Relaxed structures from a DFT study of Si(nPr)Cl3 adsorbed on amorphous SiO2 with 2.1 OSiMe3 and 2.1 OH per nm²

They can include metastable forms and reference structures, such as a clean host or a free molecule. Learned potentials proposed many of the starting structures, and made any amorphous part.

A slab (C12Cl3H43O60Si33), relaxed in r2SCAN+rVV10 with the first 34 atoms held:
151
Lattice="12.0481 0 0 -0.1842 12.0409 0 0 0 35" pbc="T T F"
H 6.495 8.504 5
H 1.397 2.37 5.221
H 5.891 4.253 5.189
H 11.44 11.547 5.236
O 0.269 11.591 5.618
O 0.771 2.226 5.933
O 8.161 3.645 6.092
H 10.633 4.226 6.212
Si 6.606 3.958 6.436
Si 6.571 8.685 6.449
Si 0.771 0.764 6.654
O 7.192 10.182 6.744
H 2.94 4.14 6.884
Si 9.444 3.98 7.027
O 5.941 2.668 7.147
O 7.549 7.546 7.092
O 5.076 8.57 7.086
O 2.237 0.405 7.21
O 6.488 5.182 7.481
O 9.145 0.083 7.704
O 11.695 0.874 7.784
O 9.067 5.368 7.81
O 3.884 10.753 7.875
O 9.703 2.679 7.951
Si 7.654 6.183 7.968
Si 7.948 10.878 8
Si 3.326 0.06 8.346
Si 10.2 1.178 8.301
Si 4.285 9.267 8.312
O 8.806 9.659 8.647
O 2.967 8.441 8.835
O 6.863 11.426 9.101
O 5.329 9.28 9.562
O 2.308 11.819 9.685
Si 3.014 4.296 8.33
O 3.01 5.892 8.454
O 4.471 1.164 8.66
Si 5.363 2.515 8.666
O 4.386 3.749 8.988
O 1.809 3.588 9.154
O 7.321 6.435 9.531
Si 2.845 7.017 9.571
O 6.532 2.613 9.801
O 10.339 1.095 9.906
Si 9.201 9.478 10.215
O 1.401 6.774 10.273
O 10.674 10.033 10.504
O 11.739 3.263 10.552
O 4.136 7.02 10.569
Si 1.307 3.312 10.673
O 9.008 7.968 10.719
Si 7.101 11.482 10.699
O 9.039 3.172 10.773
Si 10.455 2.362 10.924
Si 4.963 8.391 10.905
Si 7.607 2.435 11.003
Si 7.665 7.083 10.966
Si 2.013 0.288 11.141
O 7.936 0.854 11.08
O 8.176 10.36 11.106
O 1.971 1.92 11.22
O 0.331 11.812 11.389
O 6.408 7.991 11.498
O 1.71 4.572 11.641
Si 1.169 6.114 11.748
O 5.84 11.27 11.688
O 3.959 9.241 11.841
Si 11.405 10.614 11.825
O 7.954 6.026 12.136
O 2.774 11.624 12.263
O 10.711 1.844 12.42
O 11.715 6.112 12.359
O 0.204 9.352 12.372
O 7.112 2.777 12.51
O 1.951 7.194 12.695
Si 3.359 10.264 12.94
O 10.336 11.271 12.884
Si 5.95 11.219 13.331
Si 1.145 8.461 13.356
H 7.989 10.293 13.354
Si 10.309 0.741 13.524
Si 8.281 6.309 13.721
Si 7.348 1.846 13.839
O 9.724 7.064 13.797
O 7.143 10.227 13.817
O 6.232 0.682 13.872
O 8.763 1.062 13.908
H 4.196 2.652 13.918
Si 11.239 6.527 13.886
O 2.264 9.507 13.868
O 4.571 10.649 13.927
H 4.692 4.35 13.964
H 7.023 8.145 14.136
O 7.143 7.228 14.419
O 0.132 7.775 14.408
O 8.482 4.941 14.515
C 4.359 3.509 14.578
H 7.824 4.265 14.736
O 11.215 0.901 14.825
O 11.443 5.292 14.876
H 3.394 3.779 15.013
O 7.069 2.774 15.128
H 11.248 9.86 15.175
H 1.886 11.467 15.304
H 1.945 1.18 15.485
Cl 3.516 6.972 15.699
C 1.673 0.222 15.935
Si 5.602 3.109 15.903
H 5.637 9.328 15.907
Si 11.872 0.092 16.123
C 11.043 10.392 16.103
H 4.852 0.777 16.241
H 1.071 3.176 16.185
H 9.958 10.399 16.242
H 9.87 3.153 16.421
H 6.28 5.43 16.402
H 1.901 4.701 16.529
Si 11.51 5.013 16.515
H 7.522 10.849 16.53
C 1.046 4.078 16.8
H 7.932 9.159 16.83
H 2.18 0.154 16.9
C 5.106 1.616 16.892
H 9.124 4.659 16.947
H 11.472 9.799 16.915
C 10.017 4.04 17.04
C 5.978 4.561 16.993
C 5.816 9.585 16.953
H 0.33 7.262 17.11
C 7.275 9.976 17.137
H 10.618 7.22 17.182
H 5.167 10.438 17.173
C 11.524 6.65 17.403
H 4.229 1.842 17.503
H 5.91 1.303 17.564
H 5.095 4.837 17.575
Si 3.697 7.814 17.551
C 11.311 0.889 17.706
H 6.782 4.322 17.693
H 6.083 7.547 17.662
Cl 2.373 9.367 17.666
H 10.221 0.933 17.765
H 11.698 1.899 17.833
H 1.169 3.785 17.846
C 5.419 8.401 17.842
H 10.111 3.721 18.081
H 7.494 10.213 18.182
H 11.665 0.285 18.546
H 11.569 6.503 18.485
Cl 3.131 6.426 18.947
H 5.513 8.658 18.903

A slab (C12Cl3H43O60Si33), relaxed in r2SCAN+rVV10 with the first 34 atoms held:
151
Lattice="12.0481 0 0 -0.1842 12.0409 0 0 0 35" pbc="T T F"
H 6.495 8.504 5
H 1.397 2.37 5.221
H 5.891 4.253 5.189
H 11.44 11.547 5.236
O 0.269 11.591 5.618
O 0.771 2.226 5.933
O 8.161 3.645 6.092
H 10.633 4.226 6.212
Si 6.606 3.958 6.436
Si 6.571 8.685 6.449
Si 0.771 0.764 6.654
O 7.192 10.182 6.744
H 2.94 4.14 6.884
Si 9.444 3.98 7.027
O 5.941 2.668 7.147
O 7.549 7.546 7.092
O 5.076 8.57 7.086
O 2.237 0.405 7.21
O 6.488 5.182 7.481
O 9.145 0.083 7.704
O 11.695 0.874 7.784
O 9.067 5.368 7.81
O 3.884 10.753 7.875
O 9.703 2.679 7.951
Si 7.654 6.183 7.968
Si 7.948 10.878 8
Si 3.326 0.06 8.346
Si 10.2 1.178 8.301
Si 4.285 9.267 8.312
O 8.806 9.659 8.647
O 2.967 8.441 8.835
O 6.863 11.426 9.101
O 5.329 9.28 9.562
O 2.308 11.819 9.685
Si 3.013 4.294 8.327
O 3.007 5.89 8.448
O 4.469 1.166 8.661
Si 5.361 2.517 8.662
O 4.385 3.751 8.987
O 1.81 3.581 9.149
O 7.329 6.411 9.541
Si 2.839 7.015 9.564
O 6.538 2.629 9.783
O 10.337 1.089 9.906
Si 9.202 9.481 10.218
O 1.393 6.77 10.261
O 11.742 3.261 10.546
O 10.68 10.013 10.529
O 4.125 7.021 10.569
Si 1.309 3.304 10.668
O 9.005 7.963 10.712
Si 7.102 11.478 10.711
O 9.049 3.177 10.752
Si 10.458 2.359 10.918
Si 4.954 8.393 10.899
Si 7.61 2.452 10.984
Si 7.661 7.09 10.964
Si 2.009 0.28 11.14
O 7.91 0.869 11.086
O 8.181 10.363 11.095
O 1.966 1.913 11.222
O 0.335 11.792 11.389
O 6.394 7.983 11.481
O 1.718 4.567 11.633
Si 1.178 6.108 11.736
O 5.855 11.25 11.718
O 3.967 9.238 11.853
Si 11.396 10.611 11.851
O 7.939 6.076 12.193
O 2.772 11.617 12.26
O 10.71 1.853 12.418
O 11.725 6.098 12.358
O 0.186 9.349 12.43
O 7.121 2.858 12.479
O 1.963 7.191 12.675
Si 3.372 10.269 12.945
O 10.352 11.297 12.903
Si 1.163 8.448 13.365
Si 5.96 11.295 13.367
Si 10.269 0.758 13.522
Si 8.251 6.54 13.731
O 6.165 0.797 13.818
Si 7.323 1.917 13.807
O 9.761 7.104 13.798
O 8.733 1.139 13.881
Si 11.254 6.51 13.88
O 2.288 9.489 13.874
H 7.353 9.58 13.922
O 4.57 10.686 13.934
H 4.118 2.933 14.041
O 7.232 10.548 13.985
H 4.775 4.568 14.123
O 7.353 7.838 14.182
O 0.191 7.709 14.43
H 6.461 7.64 14.491
H 1.715 11.991 14.63
C 4.393 3.741 14.726
H 7.742 4.455 14.681
O 7.991 5.385 14.802
O 11.136 0.95 14.854
O 11.34 5.245 14.852
O 7.082 2.868 15.09
H 3.481 4.083 15.219
H 11.443 9.797 15.199
Cl 4.341 7.236 15.581
C 1.69 0.268 15.653
H 1.991 1.316 15.735
H 9.988 10.436 15.931
Si 11.927 0.1 16.039
H 4.763 0.83 16.037
Si 5.656 3.146 15.958
C 11.078 10.404 16.024
H 10.107 2.864 16.274
H 5.012 10.414 16.347
H 2.138 11.721 16.321
H 1.254 3.597 16.478
Si 11.289 5.032 16.506
H 7.013 8.921 16.602
H 9.01 4.181 16.703
H 7.483 11.362 16.657
C 5.104 1.565 16.768
H 1.679 5.29 16.759
C 9.997 3.759 16.89
H 6.474 5.315 16.856
C 0.957 4.506 17.007
H 9.86 7.001 16.954
H 11.315 9.877 16.951
H 11.571 7.428 17.085
Cl 2.084 8.955 17.248
C 6.075 4.388 17.268
C 10.835 6.653 17.306
Si 4.047 8.408 17.253
C 5.18 9.858 17.275
H 5.912 1.123 17.354
H 4.273 1.772 17.449
C 6.665 9.517 17.452
C 7.524 10.77 17.575
C 11.572 0.844 17.707
H 11.938 1.866 17.798
H 5.18 4.63 17.845
H 8.566 10.509 17.76
H 10.503 0.845 17.933
H 10.045 3.457 17.939
H 6.816 3.976 17.959
H 1.031 4.313 18.08
H 4.837 10.505 18.092
H 6.795 8.895 18.343
H 10.775 6.542 18.392
H 7.183 11.396 18.404
H 0.024 0.24 18.471
Cl 4.339 7.227 18.895

A slab (C12Cl3H43O60Si33), relaxed in r2SCAN+rVV10 with the first 34 atoms held:
151
Lattice="12.0481 0 0 -0.1842 12.0409 0 0 0 35" pbc="T T F"
H 6.495 8.504 5
H 1.397 2.37 5.221
H 5.891 4.253 5.189
H 11.44 11.547 5.236
O 0.269 11.591 5.618
O 0.771 2.226 5.933
O 8.161 3.645 6.092
H 10.633 4.226 6.212
Si 6.606 3.958 6.436
Si 6.571 8.685 6.449
Si 0.771 0.764 6.654
O 7.192 10.182 6.744
H 2.94 4.14 6.884
Si 9.444 3.98 7.027
O 5.941 2.668 7.147
O 7.549 7.546 7.092
O 5.076 8.57 7.086
O 2.237 0.405 7.21
O 6.488 5.182 7.481
O 9.145 0.083 7.704
O 11.695 0.874 7.784
O 9.067 5.368 7.81
O 3.884 10.753 7.875
O 9.703 2.679 7.951
Si 7.654 6.183 7.968
Si 7.948 10.878 8
Si 3.326 0.06 8.346
Si 10.2 1.178 8.301
Si 4.285 9.267 8.312
O 8.806 9.659 8.647
O 2.967 8.441 8.835
O 6.863 11.426 9.101
O 5.329 9.28 9.562
O 2.308 11.819 9.685
Si 3.015 4.296 8.33
O 3.015 5.892 8.452
O 4.471 1.163 8.66
Si 5.364 2.514 8.665
O 4.386 3.747 8.99
O 1.809 3.594 9.158
O 7.321 6.432 9.531
Si 2.848 7.016 9.569
O 6.536 2.612 9.796
O 10.339 1.093 9.907
Si 9.201 9.477 10.214
O 1.405 6.774 10.27
O 10.676 10.028 10.504
O 11.741 3.256 10.559
O 4.139 7.019 10.568
Si 1.308 3.313 10.677
O 9.01 7.966 10.716
Si 7.101 11.482 10.7
O 9.044 3.17 10.771
Si 10.456 2.357 10.931
Si 4.967 8.389 10.905
Si 7.609 2.437 10.999
Si 7.668 7.08 10.964
Si 2.008 0.288 11.14
O 7.932 0.855 11.086
O 8.176 10.359 11.103
O 1.977 1.922 11.221
O 0.321 11.824 11.385
O 6.411 7.988 11.497
O 1.704 4.575 11.646
Si 1.168 6.119 11.745
O 5.841 11.266 11.688
O 3.965 9.239 11.842
Si 11.393 10.627 11.823
O 7.964 6.025 12.135
O 2.76 11.615 12.263
O 10.708 1.849 12.435
O 11.711 6.133 12.35
O 0.202 9.378 12.389
O 7.112 2.799 12.5
O 1.947 7.199 12.693
Si 3.363 10.262 12.938
O 10.304 11.283 12.863
Si 5.948 11.24 13.332
Si 1.143 8.469 13.353
H 8.004 10.342 13.414
Si 10.287 0.745 13.532
H 4.356 3.373 13.551
Si 8.286 6.327 13.718
O 6.21 0.713 13.843
Si 7.324 1.875 13.838
H 5.189 4.914 13.791
O 9.727 7.086 13.793
O 7.139 10.252 13.835
O 8.745 1.097 13.922
Si 11.239 6.54 13.88
O 2.28 9.493 13.871
O 4.57 10.663 13.924
H 7.051 8.178 14.097
C 4.612 4.133 14.295
O 7.139 7.259 14.386
O 0.137 7.782 14.413
O 8.489 4.973 14.532
H 3.676 4.584 14.634
H 7.846 4.276 14.732
O 11.196 0.842 14.843
O 11.442 5.293 14.852
O 7.019 2.818 15.111
H 10.86 9.716 15.134
H 1.568 11.328 15.284
H 4.172 7.003 15.577
Si 5.548 3.397 15.728
H 4.421 1.19 15.808
H 0.922 2.954 15.942
H 5.694 8.976 15.936
H 9.431 10.433 15.888
C 10.511 10.296 15.988
H 2.788 7.985 16.065
C 1.18 11.75 16.212
Si 11.378 11.932 16.17
H 1.925 4.373 16.253
H 1.847 0.675 16.374
H 9.807 3.183 16.413
C 3.578 7.328 16.435
C 4.59 2.012 16.507
Si 11.578 4.917 16.465
H 6.484 5.551 16.533
H 4.395 10.012 16.495
C 1.037 3.83 16.586
H 3.615 2.394 16.821
C 5.134 9.275 16.829
H 3.105 6.447 16.877
H 10.674 9.687 16.882
C 10.042 4.048 17.038
C 6.026 4.67 16.989
H 9.191 4.729 16.996
H 1.484 11.087 17.027
Cl 7.146 11.769 17.024
H 0.615 7.063 17.114
H 10.911 7.138 17.308
H 5.094 1.612 17.389
C 11.788 6.496 17.434
H 5.141 4.999 17.539
C 4.451 8.054 17.452
H 1.217 3.485 17.607
C 10.99 0.743 17.717
H 9.922 0.965 17.697
H 6.73 4.25 17.711
H 5.21 7.369 17.84
H 11.529 1.676 17.884
Si 6.333 10.125 17.936
H 10.157 3.702 18.068
H 3.846 8.367 18.308
Cl 7.861 8.866 18.445
H 11.889 6.283 18.502
H 11.176 0.091 18.575
Cl 5.43 10.762 19.656

A slab (C12Cl3H43O60Si33), relaxed in r2SCAN+rVV10 with the first 34 atoms held:
151
Lattice="12.0481 0 0 -0.1842 12.0409 0 0 0 35" pbc="T T F"
H 6.495 8.504 5
H 1.397 2.37 5.221
H 5.891 4.253 5.189
H 11.44 11.547 5.236
O 0.269 11.591 5.618
O 0.771 2.226 5.933
O 8.161 3.645 6.092
H 10.633 4.226 6.212
Si 6.606 3.958 6.436
Si 6.571 8.685 6.449
Si 0.771 0.764 6.654
O 7.192 10.182 6.744
H 2.94 4.14 6.884
Si 9.444 3.98 7.027
O 5.941 2.668 7.147
O 7.549 7.546 7.092
O 5.076 8.57 7.086
O 2.237 0.405 7.21
O 6.488 5.182 7.481
O 9.145 0.083 7.704
O 11.695 0.874 7.784
O 9.067 5.368 7.81
O 3.884 10.753 7.875
O 9.703 2.679 7.951
Si 7.654 6.183 7.968
Si 7.948 10.878 8
Si 3.326 0.06 8.346
Si 10.2 1.178 8.301
Si 4.285 9.267 8.312
O 8.806 9.659 8.647
O 2.967 8.441 8.835
O 6.863 11.426 9.101
O 5.329 9.28 9.562
O 2.308 11.819 9.685
Si 3.016 4.296 8.33
O 3.032 5.893 8.444
O 4.476 1.161 8.663
Si 5.367 2.515 8.668
O 4.384 3.743 8.991
O 1.808 3.604 9.162
O 7.324 6.425 9.533
Si 2.858 7.014 9.563
O 6.536 2.63 9.807
O 10.337 1.086 9.907
Si 9.2 9.473 10.212
O 1.413 6.771 10.253
O 10.682 10.017 10.473
O 11.737 3.248 10.56
O 4.143 7.021 10.568
Si 1.303 3.313 10.679
O 9.004 7.963 10.72
Si 7.101 11.481 10.7
O 9.053 3.161 10.801
Si 10.463 2.339 10.94
Si 4.964 8.393 10.908
Si 7.608 2.441 11.011
Si 7.662 7.076 10.968
Si 2.018 0.287 11.143
O 7.926 0.859 11.069
O 8.183 10.364 11.105
O 1.971 1.92 11.221
O 0.339 11.797 11.382
O 6.412 7.997 11.49
O 1.682 4.576 11.652
Si 1.158 6.126 11.726
O 5.846 11.277 11.699
O 3.963 9.242 11.848
Si 11.424 10.582 11.793
O 7.942 6.024 12.152
O 11.682 6.185 12.277
O 0.222 9.317 12.324
O 2.784 11.629 12.262
O 10.742 1.806 12.435
O 7.126 2.786 12.526
O 1.955 7.177 12.693
Si 3.356 10.265 12.946
O 10.347 11.216 12.854
Si 1.147 8.451 13.342
Si 5.933 11.253 13.343
H 7.996 10.384 13.399
Si 10.3 0.674 13.497
Si 8.239 6.415 13.724
O 8.734 0.96 13.806
Si 7.366 1.825 13.833
Si 11.204 6.561 13.813
O 9.702 7.136 13.761
O 7.147 10.288 13.849
O 6.189 0.723 13.877
O 2.245 9.517 13.856
O 4.569 10.65 13.937
H 7.037 8.331 14.003
O 7.118 7.418 14.31
O 0.125 7.762 14.384
H 4.356 3.524 14.486
H 7.846 4.318 14.672
O 8.353 5.141 14.678
O 11.365 5.272 14.727
O 11.13 0.779 14.864
H 5.302 4.976 14.856
H 1.917 4.016 15.026
H 0.833 2.632 15.191
O 7.265 2.729 15.157
C 4.811 4.103 15.295
H 10.692 9.754 15.302
C 1.234 3.506 15.709
Cl 3.888 7.47 15.7
H 0.319 10.181 15.669
H 4.008 4.471 15.935
C 11.339 10.244 16.032
H 4.745 0.957 16.092
Si 11.921 4.685 16.171
Si 6.025 3.079 16.251
H 8.647 8.686 16.297
H 6.291 9.602 16.322
Si 10.877 12.013 16.33
H 10.05 3.088 16.376
H 8.435 11.59 16.358
H 1.814 3.16 16.566
H 1.351 6.595 16.74
H 6.747 7.144 16.77
C 5.292 1.488 16.872
C 9.319 0.105 16.988
H 1.257 0.693 17.036
H 8.98 1.142 17.035
C 10.456 3.892 16.994
H 11.292 9.659 16.954
H 9.669 4.641 17.105
H 7.32 4.923 17.244
C 0.509 6.089 17.214
Cl 3.082 10.308 17.226
H 6.069 0.819 17.253
C 8.48 8.284 17.298
Si 4.303 8.671 17.296
C 6.089 9.128 17.291
H 11.778 6.837 17.385
H 9.122 7.407 17.415
C 0.259 0.728 17.479
C 7.015 7.92 17.491
C 6.807 4.041 17.63
H 4.599 1.688 17.693
H 0.039 1.763 17.733
H 10.684 3.492 17.985
H 8.802 9.037 18.023
H 9.077 11.725 17.995
H 6.261 9.892 18.058
H 7.533 3.439 18.181
H 0.843 5.728 18.19
H 6.043 4.378 18.335
H 0.291 0.148 18.405
H 6.858 7.501 18.488
Cl 3.827 7.622 18.991
